Relaxed structures from a DFT study of these cases:
- (cyclopentadienyl)tris(dimethylamido)hafnium adsorbed on a full inhibitor layer of octylphosphonic acid (bound by OctPO3H2 → PC8H18O3* + ½ H2; 5.4 per nm²) on bare W(110)
- the reaction [C8H18O3P]H* + HfCp(NMe2)3 → [C8H18O3P]Hf(C5H5)(NMe2)2* + HNMe2 (HfCp(NMe2)3 = (cyclopentadienyl)tris(dimethylamido)hafnium) at a full inhibitor layer of octylphosphonic acid (bound by OctPO3H2 → PC8H18O3* + ½ H2; 5.4 per nm²) on bare W(110)
- the reaction HfCp(NMe2)3 → C11H22HfN3* + H* (by C-H scission; HfCp(NMe2)3 = (cyclopentadienyl)tris(dimethylamido)hafnium) at a full inhibitor layer of octylphosphonic acid (bound by OctPO3H2 → PC8H18O3* + ½ H2; 5.4 per nm²) on bare W(110)
- the reaction HfCp(NMe2)3 → Hf(C5H5)(NMe2)2* + NMe2* (HfCp(NMe2)3 = (cyclopentadienyl)tris(dimethylamido)hafnium) at a full inhibitor layer of octylphosphonic acid (bound by OctPO3H2 → PC8H18O3* + ½ H2; 5.4 per nm²) on bare W(110)
- (cyclopentadienyl)tris(dimethylamido)hafnium adsorbed on a full inhibitor layer of octylphosphonic acid (bound by OctPO3H2 → PC8H18O3* + ½ H2; 5.4 per nm²), less one molecule per cell, on bare W(110)
- the reaction [C8H17O3P]H* + HfCp(NMe2)3 → [C8H17O3P]Hf(C5H5)(NMe2)2* + HNMe2 (HfCp(NMe2)3 = (cyclopentadienyl)tris(dimethylamido)hafnium) at a full inhibitor layer of octylphosphonic acid (bound by OctPO3H2 → PC8H18O3* + ½ H2; 5.4 per nm²), less one molecule per cell, on bare W(110)
- the reaction HfCp(NMe2)3 → C11H22HfN3* + H* (by C-H scission; HfCp(NMe2)3 = (cyclopentadienyl)tris(dimethylamido)hafnium) at a full inhibitor layer of octylphosphonic acid (bound by OctPO3H2 → PC8H18O3* + ½ H2; 5.4 per nm²), less one molecule per cell, on bare W(110)
- the reaction HfCp(NMe2)3 → Hf(C5H5)(NMe2)2* + NMe2* (HfCp(NMe2)3 = (cyclopentadienyl)tris(dimethylamido)hafnium) at a full inhibitor layer of octylphosphonic acid (bound by OctPO3H2 → PC8H18O3* + ½ H2; 5.4 per nm²), less one molecule per cell, on bare W(110)

They can include metastable forms and reference structures, such as a clean host or a free molecule. Learned potentials proposed many of the starting structures, and made any amorphous part.

A slab (C75H167HfN3O24P8W84), relaxed in r2SCAN+rVV10 with the first 42 atoms held:
362
Lattice="12.9382 0 0 -5.9863 11.47 0 0 0 40" pbc="T T F"
W 3.862 0.273 6
W 11.586 0.819 6
W 6.373 1.365 6
W 1.159 1.912 6
W 8.883 2.458 6
W 3.669 3.004 6
W -1.545 3.55 6
W 6.179 4.096 6
W 0.965 4.643 6
W 8.69 5.189 6
W 3.476 5.735 6
W -1.738 6.281 6
W 5.986 6.827 6
W 0.772 7.374 6
W 8.497 7.92 6
W 3.283 8.466 6
W -1.931 9.012 6
W 5.793 9.558 6
W 0.579 10.104 6
W -4.635 10.651 6
W 3.09 11.197 6
W 0 0 8.235
W 7.724 0.546 8.235
W 2.51 1.092 8.235
W 10.235 1.639 8.235
W 5.021 2.185 8.235
W -0.193 2.731 8.235
W 7.531 3.277 8.235
W 2.317 3.823 8.235
W 10.042 4.37 8.235
W 4.828 4.916 8.235
W -0.386 5.462 8.235
W 7.338 6.008 8.235
W 2.124 6.554 8.235
W -3.09 7.101 8.235
W 4.635 7.647 8.235
W -0.579 8.193 8.235
W 7.145 8.739 8.235
W 1.931 9.285 8.235
W -3.283 9.832 8.235
W 4.441 10.378 8.235
W -0.772 10.924 8.235
W 3.855 0.265 10.485
W 11.597 0.829 10.468
W 6.365 1.355 10.478
W 1.158 1.912 10.493
W 8.881 2.455 10.462
W 3.664 2.995 10.455
W -1.544 3.552 10.454
W 6.178 4.087 10.454
W 0.966 4.646 10.458
W 8.687 5.189 10.462
W 3.47 5.745 10.471
W -1.743 6.291 10.465
W 5.98 6.818 10.457
W 0.783 7.376 10.474
W 8.49 7.926 10.463
W 3.284 8.465 10.472
W -1.937 9.013 10.481
W 5.8 9.563 10.468
W 0.573 10.095 10.467
W -4.618 10.672 10.471
W 3.095 11.191 10.457
W 7.706 0.528 12.638
W 10.223 1.661 12.613
W 2.338 3.874 12.644
W 10.058 4.357 12.633
W 4.837 4.879 12.592
W -0.385 5.472 12.597
W 7.15 8.746 12.554
W 1.943 9.274 12.643
W 4.446 10.387 12.648
W 12.919 0.011 12.701
W 2.479 1.113 12.713
W 5.042 2.157 12.695
W -0.185 2.742 12.7
W 7.553 3.284 12.654
W 7.325 6.017 12.682
W 2.136 6.584 12.71
W -3.111 7.07 12.665
W 4.674 7.634 12.665
W -0.573 8.198 12.669
W -3.317 9.837 12.739
W -0.799 10.863 12.691
O 12.751 0.027 14.824
O 7.54 0.605 14.814
O 5.295 1.988 14.765
O 0.055 2.848 14.829
O 7.741 3.278 14.752
O 2.362 3.939 14.776
O -0.635 5.524 14.847
O -2.99 6.839 14.777
O -0.764 7.978 14.827
O -0.662 10.94 14.836
O 2.234 1.423 14.876
O 9.864 1.738 14.904
O 10.129 4.197 14.903
O 4.838 4.86 14.881
O 7.091 6.006 14.853
O 4.924 7.419 14.877
O 2.25 9.359 14.916
O -3.542 9.642 14.852
O 4.397 10.567 14.862
H 9.176 1.026 14.996
H 3.125 9.888 15.019
H -1.021 4.639 15.056
H 3.872 4.703 15.092
O 2.198 6.831 15.107
P 6.07 0.761 15.26
P 1.524 2.747 15.278
P 9.139 3.141 15.314
P 5.672 6.152 15.332
P -1.576 6.768 15.289
H 5.745 8.56 15.41
P 5.743 10.716 15.602
H 2.106 0.447 15.944
P 2.116 8.107 15.888
H 0.038 8.354 15.932
O 6.266 9.27 15.919
H -1.281 10.192 15.94
P -3.345 9.873 16.318
O 0.775 8.351 16.645
O -1.831 9.805 16.717
O -3.901 11.263 16.753
H 3.65 2.245 17.035
H -3.952 7.704 17.03
H 4.252 8.31 17.017
C 5.981 0.884 17.053
H 11.759 1.055 17.12
H 8.635 1.848 17.147
C 1.588 2.825 17.076
C 8.875 2.914 17.069
H 3.399 3.963 17.135
C 5.596 6.209 17.125
C -1.625 6.63 17.077
C 11.445 0.012 17.221
H 4.92 0.744 17.284
H 6.209 1.927 17.296
H 7.945 3.434 17.29
H -2.616 6.227 17.307
C 3.21 8.454 17.277
H 10.36 0.02 17.381
H 0.97 3.666 17.398
H 0.435 6.042 17.411
H 4.527 6.189 17.353
H 5.955 7.207 17.399
H -1.6 7.655 17.446
C -4.102 8.702 17.445
H 7.765 8.881 17.416
H 3.064 9.53 17.438
H 1.153 1.908 17.483
C 3.037 3.005 17.523
H -0.733 4.742 17.583
H 0.616 10.37 17.648
H 6.023 4.162 17.659
H 7.868 0.11 17.786
H 10.916 2.936 17.827
C -0.562 5.802 17.787
H 7.384 5.271 17.87
C 0.806 11.408 17.928
C 6.3 5.17 17.986
C 9.914 3.268 18.118
H 9.965 4.355 18.237
H 7.246 10.869 18.242
H 2.886 6.634 18.422
H 5.921 9.726 18.379
C 6.167 10.794 18.392
C 2.812 7.721 18.558
H 1.759 7.921 18.767
H -2.47 8.745 18.88
C -3.559 8.841 18.872
C 3.279 2.982 19.024
H 4.358 3.094 19.181
H -3.766 9.855 19.238
H 3.163 0.835 19.27
H 9.618 1.536 19.341
C -0.648 6.061 19.285
C 6.419 0.16 19.388
C 9.493 2.621 19.43
C 5.89 5.384 19.44
H 2.815 3.861 19.49
H 4.795 5.343 19.492
H 8.943 6.812 19.462
H -0.438 7.124 19.473
H -0.626 11.368 19.518
H 6.49 1.234 19.612
H 8.418 2.78 19.565
H -1.683 5.901 19.617
H 4.706 7.921 19.572
H 6.164 6.404 19.735
H 12.072 0.94 19.828
H 1.737 1.688 19.839
C 2.833 1.742 19.792
C 8.781 7.83 19.843
C 3.65 8.147 19.755
C 5.814 11.347 19.767
H 0.129 4.144 19.879
H 1.32 5.43 19.875
H 7.694 7.97 19.886
H 3.587 9.235 19.867
H 4.728 11.298 19.919
C 0.279 5.203 20.13
H 6.309 3.387 20.159
H 1.193 9.791 20.226
H 2.323 11.14 20.292
C 1.264 10.871 20.409
C 6.455 4.427 20.479
H 11.295 2.98 20.564
H 7.537 4.574 20.577
C 10.212 3.121 20.666
H -5.347 10.611 20.736
H 10.056 4.204 20.764
H 6.225 9.512 20.801
H 3.242 6.386 20.922
C 6.504 10.57 20.883
C 3.19 7.477 21.04
H 4.51 1.808 21.12
C 3.415 1.799 21.198
H 2.13 7.71 21.203
H -2.493 7.77 21.211
C -3.576 7.951 21.249
H 3.142 2.761 21.648
C 0.059 5.407 21.622
H -3.701 8.983 21.598
H 4.696 4.465 21.7
H 9.881 1.342 21.817
C 5.772 4.645 21.824
H -2.687 11.186 21.757
C 0.815 11.197 21.826
H 6.813 0.819 21.944
C 9.719 2.421 21.921
H -1.005 5.26 21.851
H 8.862 5.966 21.93
H 0.28 6.45 21.885
H -0.232 10.892 21.95
H 8.633 2.555 22.002
H 5.869 5.701 22.1
H 5.043 7.622 22.118
C 3.008 0.697 22.159
H 1.916 0.674 22.263
H 0.651 3.435 22.253
H 1.951 4.614 22.281
C 8.721 7.005 22.258
H 7.636 7.175 22.261
C 3.987 7.88 22.27
C 6.167 11.058 22.286
H 12.471 0.633 22.4
H 3.958 8.969 22.388
H 5.077 11.06 22.417
C 0.884 4.481 22.503
H 6.209 2.733 22.724
H 2.704 10.871 22.8
H 1.617 9.491 22.877
C 1.652 10.586 22.939
C 6.288 3.798 22.976
H 11.469 2.742 23.129
H 7.353 4.002 23.134
C 10.387 2.913 23.193
H -5.061 10.157 23.236
H 10.261 4.001 23.274
H 6.426 9.179 23.297
H 4.738 0.978 23.394
H 3.483 6.125 23.409
C 6.792 10.208 23.386
C 3.652 0.912 23.524
C 3.479 7.215 23.542
H -2.608 6.972 23.695
C -3.69 7.159 23.681
H 2.429 7.493 23.701
H 3.336 1.886 23.908
C 0.638 4.727 23.984
H -3.825 8.199 24.006
H 4.461 3.854 24.085
H -0.439 4.684 24.181
H 0.948 5.749 24.223
H -2.372 10.316 24.184
H 7.179 0.666 24.338
H 9.962 1.159 24.342
C 5.52 4.076 24.261
C 1.19 11.041 24.317
C 9.844 2.243 24.445
H 8.752 5.189 24.386
H 8.765 2.424 24.509
H 5.569 5.148 24.473
H 0.147 10.736 24.46
C -2.665 11.307 24.542
H 7.466 6.359 24.564
H 5.334 7.297 24.609
H 1.082 2.718 24.672
C 8.55 6.228 24.668
H -3.737 11.284 24.744
H 2.445 3.833 24.776
C 4.286 7.571 24.781
C 6.495 10.73 24.786
H -0.051 0.274 24.887
C 1.362 3.752 24.897
H 4.283 8.658 24.916
H 5.41 10.832 24.906
H 5.927 2.221 25.311
H -1.015 6.926 25.428
H 3.082 10.826 25.353
H 3.833 0.01 25.492
C 6.013 3.298 25.471
H 2.03 9.42 25.492
C 2.041 10.512 25.46
H 0.507 7.791 25.638
H 11.6 2.514 25.682
C 10.527 2.72 25.716
H 7.063 3.522 25.679
H 10.408 3.8 25.843
H 6.608 8.839 25.841
H -4.811 9.728 25.81
H 1.134 3.94 25.948
H 3.767 5.804 25.93
C 7.044 9.839 25.893
C 3.776 6.891 26.045
C 8.944 6.446 26.123
C -0.226 7.154 26.161
H -2.922 6.307 26.281
H 2.753 7.2 26.277
H -2.229 8.882 26.252
H 5.439 3.548 26.366
H 0.267 6.22 26.432
H 8.698 7.46 26.443
H 1.685 10.877 26.426
H -0.694 9.73 26.459
H 10.122 2.233 26.607
H 8.417 5.752 26.783
H 4.397 7.131 26.911
H 6.827 10.248 26.882
C -1.402 9.052 26.959
N -0.756 7.815 27.335
H -0.393 3.497 27.706
H -1.802 9.576 27.828
H 1.527 9.106 28.076
H 1.843 4.139 28.23
H -1.765 4.422 28.308
C -0.77 4.057 28.574
H -3.579 7.994 28.768
N 0.118 5.149 28.915
H 3.018 8.597 28.888
C 1.465 4.656 29.126
C 1.982 8.93 29.051
Hf -0.525 7.065 29.219
H -0.881 3.334 29.398
H 2.145 5.478 29.35
C -2.984 7.699 29.619
H 2.034 9.891 29.587
H 9.632 5.499 29.699
N 1.222 7.942 29.787
H 1.51 3.931 29.954
C -2.833 6.381 30.104
H -2.098 9.623 30.317
C -2.203 8.554 30.429
H 2.854 7.333 30.981
C 1.816 7.683 31.082
C -1.96 6.419 31.219
C -1.569 7.762 31.419
H 1.266 6.906 31.62
H 1.838 8.582 31.717
H -1.644 5.568 31.804
H -0.906 8.127 32.188

A slab (C75H167HfN3O24P8W84), relaxed in r2SCAN+rVV10 with the first 42 atoms held:
362
Lattice="12.9382 0 0 -5.9863 11.47 0 0 0 40" pbc="T T F"
W 3.862 0.273 6
W 11.586 0.819 6
W 6.373 1.365 6
W 1.159 1.912 6
W 8.883 2.458 6
W 3.669 3.004 6
W -1.545 3.55 6
W 6.179 4.096 6
W 0.965 4.643 6
W 8.69 5.189 6
W 3.476 5.735 6
W -1.738 6.281 6
W 5.986 6.827 6
W 0.772 7.374 6
W 8.497 7.92 6
W 3.283 8.466 6
W -1.931 9.012 6
W 5.793 9.558 6
W 0.579 10.104 6
W -4.635 10.651 6
W 3.09 11.197 6
W 0 0 8.235
W 7.724 0.546 8.235
W 2.51 1.092 8.235
W 10.235 1.639 8.235
W 5.021 2.185 8.235
W -0.193 2.731 8.235
W 7.531 3.277 8.235
W 2.317 3.823 8.235
W 10.042 4.37 8.235
W 4.828 4.916 8.235
W -0.386 5.462 8.235
W 7.338 6.008 8.235
W 2.124 6.554 8.235
W -3.09 7.101 8.235
W 4.635 7.647 8.235
W -0.579 8.193 8.235
W 7.145 8.739 8.235
W 1.931 9.285 8.235
W -3.283 9.832 8.235
W 4.441 10.378 8.235
W -0.772 10.924 8.235
W 3.855 0.266 10.484
W 11.595 0.825 10.471
W 6.366 1.358 10.477
W 1.16 1.912 10.493
W 8.882 2.456 10.461
W 3.665 2.997 10.457
W -1.543 3.552 10.454
W 6.179 4.089 10.456
W 0.968 4.645 10.458
W 8.687 5.189 10.464
W 3.472 5.747 10.473
W -1.744 6.289 10.465
W 5.981 6.819 10.46
W 0.783 7.375 10.472
W 8.489 7.925 10.464
W 3.289 8.469 10.468
W -1.939 9.012 10.478
W 5.796 9.564 10.474
W 0.571 10.096 10.462
W -4.619 10.671 10.47
W 3.094 11.192 10.462
W 7.707 0.529 12.628
W 10.227 1.659 12.609
W 2.341 3.88 12.644
W 10.056 4.356 12.636
W 4.84 4.881 12.595
W -0.385 5.47 12.596
W 7.149 8.745 12.557
W 1.934 9.283 12.625
W 12.924 0.01 12.7
W 2.485 1.118 12.711
W 5.049 2.158 12.692
W -0.179 2.744 12.7
W 7.558 3.274 12.659
W 7.327 6.013 12.688
W 2.133 6.593 12.699
W -3.11 7.068 12.666
W 4.673 7.639 12.672
W -0.579 8.195 12.661
W -3.319 9.836 12.734
W 4.437 10.384 12.692
W -0.806 10.866 12.68
O 12.809 0.03 14.808
O 5.321 1.989 14.772
O 0.063 2.846 14.829
O 7.747 3.209 14.758
O 2.359 3.959 14.784
O -0.635 5.514 14.846
O -2.98 6.847 14.771
O -0.738 7.971 14.83
O 2.033 9.428 14.841
O -3.557 9.645 14.841
O 4.423 10.614 14.845
O -0.704 10.935 14.846
O 7.526 0.491 14.907
O 2.255 1.442 14.881
O 9.94 1.75 14.897
O 10.108 4.196 14.909
O 4.839 4.861 14.89
O 7.09 5.995 14.859
O 4.927 7.419 14.868
H 9.412 0.936 15.045
H -1.028 4.633 15.055
H 3.871 4.704 15.097
O 2.186 6.96 15.122
H 1.854 10.398 15.085
P 6.031 0.744 15.293
P 1.531 2.757 15.283
P 9.146 3.112 15.319
P 5.67 6.158 15.335
P -1.565 6.769 15.282
H 5.744 8.589 15.402
P 5.763 10.743 15.57
H 2.128 0.461 15.934
P 2.05 8.23 15.891
O 6.277 9.291 15.9
H -1.304 10.172 15.937
H -0.012 8.4 16.018
P -3.361 9.872 16.308
O 0.732 8.429 16.713
O -1.848 9.773 16.71
O -3.878 11.275 16.745
H 4.222 8.432 16.912
H -3.98 7.708 17.022
C 5.908 0.893 17.084
H 11.816 1.098 17.071
H 3.667 2.367 17.093
C 1.575 2.838 17.085
C 8.888 2.883 17.077
C 5.592 6.241 17.126
C -1.635 6.628 17.065
C 11.489 0.06 17.188
H 8.672 1.812 17.166
H 3.319 4.073 17.169
C 3.198 8.611 17.22
H 4.845 0.75 17.302
H 6.13 1.942 17.304
H 7.947 3.386 17.294
H -2.615 6.193 17.278
H 10.406 0.085 17.357
H 0.906 3.643 17.397
H 0.439 6.086 17.417
H 4.522 6.232 17.357
H 5.954 7.244 17.382
H -1.657 7.654 17.431
C -4.128 8.709 17.433
H 7.74 8.891 17.408
H 3.092 9.692 17.37
H 1.186 1.898 17.485
C 3.003 3.099 17.559
H 6.009 4.2 17.692
H -0.711 4.78 17.656
H 0.531 10.398 17.746
H 7.797 0.13 17.818
H 10.929 2.942 17.83
C -0.554 5.851 17.805
H 7.384 5.298 17.859
C 6.301 5.212 17.997
C 0.736 11.443 17.983
C 9.926 3.276 18.115
H 9.969 4.366 18.199
H -5.652 10.905 18.205
H 2.874 6.799 18.376
H 5.942 9.789 18.372
C 6.207 10.851 18.364
C 2.833 7.887 18.52
H 1.793 8.11 18.772
H -2.484 8.76 18.85
C -3.573 8.859 18.852
C 3.216 3.105 19.067
H 4.285 3.272 19.242
H -3.771 9.877 19.21
H 3.201 0.958 19.319
C -0.649 6.188 19.286
C 6.389 0.242 19.444
H 9.621 1.581 19.385
H -0.462 7.264 19.412
C 9.518 2.67 19.45
H 2.7 3.965 19.513
H 4.824 5.422 19.524
C 5.917 5.454 19.454
H 8.922 6.838 19.466
H 4.766 8.043 19.469
H 5.331 0 19.612
H 6.488 1.318 19.643
H 8.449 2.854 19.602
H -1.685 6.028 19.617
H 6.201 6.476 19.728
C 3.72 8.282 19.691
C 5.88 11.436 19.733
H 12.157 1.025 19.769
C 2.821 1.848 19.836
C 8.782 7.861 19.843
H 3.677 9.369 19.823
H 1.729 1.739 19.87
H 1.322 5.64 19.949
H 7.699 8.014 19.923
H 4.797 11.407 19.902
H 0.158 4.329 20.013
H 6.338 3.463 20.187
C 0.28 5.405 20.195
H 1.158 9.872 20.277
H 2.316 11.195 20.277
C 1.258 10.952 20.444
H 11.35 3.014 20.541
C 6.494 4.505 20.496
H 7.579 4.648 20.574
C 10.273 3.183 20.662
H 10.144 4.271 20.738
H -5.28 10.677 20.677
H 6.27 9.614 20.795
H 3.344 6.509 20.854
C 6.575 10.667 20.851
C 3.299 7.598 20.984
H -2.438 7.815 21.134
H 4.47 2.055 21.186
H 2.245 7.832 21.185
C -3.518 7.996 21.219
C 3.382 1.919 21.252
H -3.622 9.035 21.559
H 2.998 2.824 21.743
H 4.756 4.563 21.743
C 0.016 5.705 21.663
H -2.481 11.282 21.667
H 9.912 1.435 21.851
C 9.789 2.521 21.942
C 5.835 4.734 21.851
H -1.048 5.534 21.874
H 0.192 6.773 21.854
C 0.885 11.296 21.878
H 6.92 0.916 21.996
H 8.711 2.691 22.045
H 8.921 6.027 21.952
H 5.189 7.737 21.997
C 3.104 0.72 22.141
H 5.946 5.79 22.124
H -0.162 11.019 22.054
H 2.023 0.563 22.233
C 4.138 7.99 22.19
H -0.281 0.744 22.35
C 8.839 7.072 22.281
H 4.111 9.079 22.316
C 6.295 11.185 22.255
H 0.667 3.807 22.43
H 1.915 5.04 22.437
H 7.765 7.275 22.39
H 5.211 11.247 22.417
C 0.846 4.874 22.627
H 6.305 2.819 22.726
H 2.814 10.897 22.734
H 1.687 9.558 22.864
C 1.763 10.65 22.936
C 6.356 3.881 22.998
H -1.363 2.808 23.108
H -4.974 10.128 23.111
C 10.499 3.006 23.195
H 7.416 4.106 23.174
H 10.399 4.097 23.272
H 3.688 6.23 23.346
H 6.426 9.324 23.32
C 6.907 10.308 23.341
H 4.77 1.168 23.419
C 3.717 0.885 23.529
H -2.35 6.985 23.531
C 3.678 7.319 23.477
C -3.415 7.239 23.631
H 2.632 7.589 23.669
H -3.444 8.298 23.915
H -1.875 10.259 23.907
H 3.232 1.729 24.036
H 4.508 3.915 24.076
C 0.532 5.176 24.085
H -0.546 5.061 24.247
C 5.567 4.118 24.278
H 0.761 6.228 24.295
C 1.412 11.097 24.349
H 7.483 0.718 24.403
H 10.027 1.266 24.351
C -2.376 11.106 24.386
C 9.967 2.354 24.463
H 5.631 5.18 24.533
H 8.943 5.348 24.492
H 5.56 7.383 24.505
H -3.42 10.828 24.534
H 8.901 2.587 24.563
H 0.362 10.862 24.551
C 4.522 7.687 24.688
C 6.795 10.899 24.742
H 0.417 0.365 24.779
C 8.912 6.413 24.754
H 4.546 8.777 24.788
H 1.055 3.225 24.856
H 2.369 4.397 24.938
H 7.85 6.671 24.854
H 5.754 11.185 24.937
C 1.287 4.276 25.048
H 3.349 10.679 25.227
H 5.947 2.216 25.25
H 2.179 9.373 25.409
C 2.293 10.459 25.411
H -1.936 11.243 25.377
C 6.025 3.284 25.465
H -1.165 2.536 25.646
H -4.664 9.564 25.61
C 10.711 2.784 25.718
H 7.067 3.498 25.721
C 7.277 9.951 25.834
H 10.637 3.865 25.869
H 4.029 5.973 25.926
H 6.611 9.091 25.93
H -2.258 6.364 26.009
C 4.021 7.064 25.983
H 1.033 4.486 26.089
C -3.314 6.641 26.079
H 2.025 1.516 26.192
H 2.993 7.37 26.193
H 5.419 3.487 26.352
H -3.351 7.7 26.35
H 2.049 10.817 26.412
H 10.315 2.295 26.611
H -0.846 9.414 26.596
H 4.635 7.357 26.837
H 7.338 10.45 26.802
H 5.837 0.292 26.863
H 9.177 6.065 26.892
H 3.552 1.47 27.076
C 2.496 1.737 27.162
H 2.437 2.826 27.313
H -0.09 1.135 27.402
C -0.952 9.372 27.692
C 5.702 0.157 27.948
H -1.694 8.608 27.919
H 0.018 9.034 28.09
N 1.85 1.015 28.243
N -1.328 10.657 28.242
C 0.457 1.385 28.325
H 5.472 1.13 28.384
H 0.686 11.299 28.352
H 0.342 2.471 28.471
H -3.897 8.29 28.5
H 7.047 9.965 29.091
H -0.038 0.886 29.159
C -3.959 8.908 29.383
Hf -2.946 11.264 29.362
C -5.016 9.789 29.698
H 2.668 2.842 30.123
C -3.005 8.977 30.429
N 3.937 1.225 30.506
H -2.075 8.43 30.478
H 4.325 3.299 30.567
C 3.513 2.582 30.763
C -4.717 10.412 30.93
H 5.929 1.526 31.145
H -0.585 11.31 31.109
C 5.072 0.861 31.328
C -3.474 9.907 31.386
H -5.321 11.152 31.436
H 3.207 2.727 31.811
H -2.97 10.192 32.297
H 4.843 0.917 32.405
